Relaxed crystal structures

RuBe (Cmcm), relaxed in r2SCAN:
{"group": "Cmcm", "cell": {"a": 2.784, "b": 8.304, "c": 3.645}, "sites": [["Ru", "4c", 0, 0.1481, 0.25], ["Be", "4c", 0, 0.4246, 0.25]]}

Ru3Be (P4/mmm), relaxed in r2SCAN:
{"group": "P4/mmm", "cell": {"a": 2.749, "c": 6.378}, "sites": [["Be", "1a", 0, 0, 0], ["Ru", "2h", 0.5, 0.5, 0.218], ["Ru", "1b", 0, 0, 0.5]]}

RuRh2Be (P4/mmm), relaxed in r2SCAN:
{"group": "P4/mmm", "cell": {"a": 2.707, "c": 6.588}, "sites": [["Be", "1a", 0, 0, 0], ["Rh", "2h", 0.5, 0.5, 0.2164], ["Ru", "1b", 0, 0, 0.5]]}

RuIr2Be (P4/mmm), relaxed in r2SCAN:
{"group": "P4/mmm", "cell": {"a": 2.734, "c": 6.595}, "sites": [["Be", "1a", 0, 0, 0], ["Ir", "2h", 0.5, 0.5, 0.2164], ["Ru", "1b", 0, 0, 0.5]]}

RuOsIrBe (P4mm), relaxed in r2SCAN:
{"group": "P4mm", "cell": {"a": 2.75, "c": 6.517}, "sites": [["Be", "1a", 0, 0, 0], ["Ir", "1b", 0.5, 0.5, 0.21], ["Os", "1a", 0, 0, 0.5039], ["Ru", "1b", 0.5, 0.5, 0.7737]]}

Ru2BeO (P3m1), no spin, relaxed in r2SCAN:
{"group": "P3m1", "cell": {"a": 2.692, "c": 26.458}, "sites": [["Be", "1a", 0, 0, 0], ["O", "1b", "1/3", "2/3", 0.0201], ["Be", "1b", "1/3", "2/3", 0.0835], ["O", "1a", 0, 0, 0.1028], ["Be", "1a", 0, 0, 0.1661], ["O", "1b", "1/3", "2/3", 0.1853], ["Be", "1b", "1/3", "2/3", 0.2489], ["O", "1a", 0, 0, 0.2671], ["Ru", "1a", 0, 0, 0.3478], ["Ru", "1c", "2/3", "1/3", 0.4246], ["Ru", "1a", 0, 0, 0.5057], ["Ru", "1c", "2/3", "1/3", 0.5872], ["Ru", "1a", 0, 0, 0.6674], ["Ru", "1c", "2/3", "1/3", 0.7492], ["Ru", "1a", 0, 0, 0.8293], ["Ru", "1c", "2/3", "1/3", 0.9082]]}

RuOsBeO (P3m1), relaxed in r2SCAN:
{"group": "P3m1", "cell": {"a": 2.709, "c": 39.381}, "sites": [["Be", "1a", 0, 0, 0], ["O", "1b", "1/3", "2/3", 0.0137], ["Be", "1b", "1/3", "2/3", 0.0562], ["O", "1a", 0, 0, 0.0691], ["Be", "1a", 0, 0, 0.1115], ["O", "1b", "1/3", "2/3", 0.1244], ["Be", "1b", "1/3", "2/3", 0.1668], ["O", "1a", 0, 0, 0.1797], ["Be", "1a", 0, 0, 0.2221], ["O", "1b", "1/3", "2/3", 0.235], ["Be", "1b", "1/3", "2/3", 0.2777], ["O", "1a", 0, 0, 0.2898], ["Ru", "1a", 0, 0, 0.344], ["Os", "1b", "1/3", "2/3", 0.396], ["Ru", "1a", 0, 0, 0.4507], ["Os", "1b", "1/3", "2/3", 0.5061], ["Ru", "1a", 0, 0, 0.5603], ["Os", "1b", "1/3", "2/3", 0.6153], ["Os", "1a", 0, 0, 0.6701], ["Ru", "1b", "1/3", "2/3", 0.7248], ["Os", "1a", 0, 0, 0.7794], ["Ru", "1b", "1/3", "2/3", 0.8346], ["Os", "1a", 0, 0, 0.8889], ["Ru", "1b", "1/3", "2/3", 0.9423]]}

Ru2OsIr3Be2 (P4/mmm), relaxed in r2SCAN:
{"group": "P4/mmm", "cell": {"a": 2.738, "c": 13.112}, "sites": [["Ir", "1c", 0.5, 0.5, 0], ["Be", "2g", 0, 0, 0.1043], ["Ir", "2h", 0.5, 0.5, 0.2143], ["Ru", "2g", 0, 0, 0.3564], ["Os", "1d", 0.5, 0.5, 0.5]]}

RuIrBeO (P3m1), relaxed in r2SCAN:
{"group": "P3m1", "cell": {"a": 2.705, "c": 39.665}, "sites": [["Be", "1a", 0, 0, 0], ["O", "1b", "1/3", "2/3", 0.0139], ["Be", "1b", "1/3", "2/3", 0.056], ["O", "1a", 0, 0, 0.0689], ["Be", "1a", 0, 0, 0.1109], ["O", "1b", "1/3", "2/3", 0.1239], ["Be", "1b", "1/3", "2/3", 0.1659], ["O", "1a", 0, 0, 0.1788], ["Be", "1a", 0, 0, 0.2208], ["O", "1b", "1/3", "2/3", 0.2338], ["Be", "1b", "1/3", "2/3", 0.276], ["O", "1a", 0, 0, 0.2881], ["Ru", "1a", 0, 0, 0.3415], ["Ir", "1b", "1/3", "2/3", 0.3941], ["Ru", "1a", 0, 0, 0.4496], ["Ir", "1b", "1/3", "2/3", 0.5038], ["Ru", "1a", 0, 0, 0.5589], ["Ir", "1b", "1/3", "2/3", 0.6135], ["Ru", "1a", 0, 0, 0.6682], ["Ir", "1b", "1/3", "2/3", 0.7229], ["Ru", "1a", 0, 0, 0.7777], ["Ir", "1b", "1/3", "2/3", 0.8324], ["Ru", "1a", 0, 0, 0.8867], ["Ir", "1b", "1/3", "2/3", 0.9411]]}

RuOsBeO (P3m1), relaxed in r2SCAN:
{"group": "P3m1", "cell": {"a": 2.711, "c": 52.324}, "sites": [["Be", "1a", 0, 0, 0], ["O", "1b", "1/3", "2/3", 0.0104], ["Be", "1b", "1/3", "2/3", 0.0423], ["O", "1a", 0, 0, 0.0521], ["Be", "1a", 0, 0, 0.0839], ["O", "1b", "1/3", "2/3", 0.0937], ["Be", "1b", "1/3", "2/3", 0.1256], ["O", "1a", 0, 0, 0.1354], ["Be", "1a", 0, 0, 0.1672], ["O", "1b", "1/3", "2/3", 0.177], ["Be", "1b", "1/3", "2/3", 0.2088], ["O", "1a", 0, 0, 0.2186], ["Be", "1a", 0, 0, 0.2505], ["O", "1b", "1/3", "2/3", 0.2603], ["Be", "1b", "1/3", "2/3", 0.2922], ["O", "1a", 0, 0, 0.3015], ["Ru", "1a", 0, 0, 0.3422], ["Os", "1b", "1/3", "2/3", 0.3813], ["Ru", "1a", 0, 0, 0.4224], ["Os", "1b", "1/3", "2/3", 0.4641], ["Ru", "1a", 0, 0, 0.505], ["Os", "1b", "1/3", "2/3", 0.5461], ["Ru", "1a", 0, 0, 0.5873], ["Os", "1b", "1/3", "2/3", 0.6286], ["Os", "1a", 0, 0, 0.6696], ["Ru", "1b", "1/3", "2/3", 0.711], ["Os", "1a", 0, 0, 0.7521], ["Ru", "1b", "1/3", "2/3", 0.7931], ["Os", "1a", 0, 0, 0.8342], ["Ru", "1b", "1/3", "2/3", 0.8757], ["Os", "1a", 0, 0, 0.9165], ["Ru", "1b", "1/3", "2/3", 0.9567]]}

RuOsBeO (Pmc21), relaxed in r2SCAN:
{"group": "Pmc2_1", "cell": {"a": 2.709, "b": 42.988, "c": 4.322}, "sites": [["O", "2a", 0, 0.0182, 0.0082], ["Be", "2a", 0, 0.018, 0.629], ["O", "2b", 0.5, 0.0359, 0.5082], ["Be", "2b", 0.5, 0.0362, 0.1293], ["O", "2b", 0.5, 0.0725, 0.0082], ["Be", "2b", 0.5, 0.0722, 0.6283], ["O", "2a", 0, 0.0899, 0.508], ["Be", "2a", 0, 0.0903, 0.1302], ["O", "2a", 0, 0.1272, 0.0048], ["Be", "2a", 0, 0.1267, 0.6281], ["O", "2b", 0.5, 0.1423, 0.5], ["Be", "2b", 0.5, 0.1435, 0.1362], ["Ru", "2b", 0.5, 0.1923, 0.509], ["Ru", "2a", 0, 0.2078, 0.0146], ["Os", "2a", 0, 0.2436, 0.5123], ["Os", "2b", 0.5, 0.2621, 0.01], ["Ru", "2b", 0.5, 0.2997, 0.5117], ["Os", "2a", 0, 0.3177, 0.0116], ["Ru", "2a", 0, 0.3539, 0.5114], ["Os", "2b", 0.5, 0.3723, 0.0115], ["Ru", "2b", 0.5, 0.4087, 0.5113], ["Os", "2a", 0, 0.4271, 0.0114], ["Ru", "2a", 0, 0.4636, 0.5114], ["Os", "2b", 0.5, 0.482, 0.0114]]}
